Relaxed point defects in AgInSe2 (P-4m2)

Each is one defect in a periodic cell, named by the atoms that it adds and removes. Nearby atoms may have rearranged, and its site needn't be the most stable one. Unless it was free, the lattice is the bulk crystal's, which may come from another functional.

One Ag vacancy (Ag15In16Se32), relaxed in r2SCAN+rVV10:
63
Lattice="0 0 12.558 -8.3771 -8.3771 -6.279 8.3771 -8.3771 6.279" pbc="T T T"
Se -6.28 -8.377 -1.602
Ag -4.194 -8.377 -0.001
Ag 0 -8.377 0.007
Ag -4.189 -4.189 0
Ag 0 -12.701 0.112
Ag 0 -4.053 0.112
Se 0 -14.905 1.479
Se 0 -1.849 1.479
Se -4.216 -10.467 1.61
Se 0 -10.495 1.576
Se -4.216 -6.288 1.61
Se 0 -6.259 1.576
In -2.031 -14.676 3.074
In 2.031 -14.676 3.074
In -2.1 -10.477 3.14
In 2.1 -10.477 3.14
In -2.1 -6.278 3.14
In 2.1 -6.278 3.14
In -2.031 -2.078 3.074
In 2.031 -2.078 3.074
In -6.299 -10.408 3.205
In -6.299 -6.347 3.205
Se -2.089 -12.593 4.669
Se 2.089 -12.593 4.669
Se -2.118 -8.377 4.703
Se 2.118 -8.377 4.703
Se -2.089 -4.161 4.669
Se 2.089 -4.161 4.669
Se -6.528 -8.377 4.8
Ag -4.324 -8.377 6.167
Ag 4.324 -8.377 6.167
Ag 0 -12.571 6.28
Ag 0 -8.377 6.272
Ag -4.188 -4.188 6.279
Ag 0 -4.183 6.28
Ag 4.188 -4.188 6.279
Ag 0 0 6.279
Se -4.195 -10.447 7.845
Se 4.195 -10.447 7.845
Se -4.195 -6.307 7.845
Se 4.195 -6.307 7.845
Se 0 -14.657 7.881
Se 0 -10.471 7.867
Se 0 -6.283 7.867
Se 0 -2.097 7.881
In -2.112 -10.489 9.419
In 2.112 -10.489 9.419
In -2.112 -6.265 9.419
In 2.112 -6.265 9.419
Se -2.07 -12.572 10.992
Se 2.07 -12.572 10.992
Se -2.094 -8.377 10.97
Se 2.094 -8.377 10.97
Se 6.28 -8.377 10.956
Se -2.07 -4.182 10.992
Se 2.07 -4.182 10.992
Ag 4.194 -8.377 12.557
Ag 4.189 -4.189 12.558
Se 4.216 -10.467 14.168
Se 4.216 -6.288 14.168
In 6.299 -10.408 15.763
In 6.299 -6.347 15.763
Se 6.528 -8.377 17.358
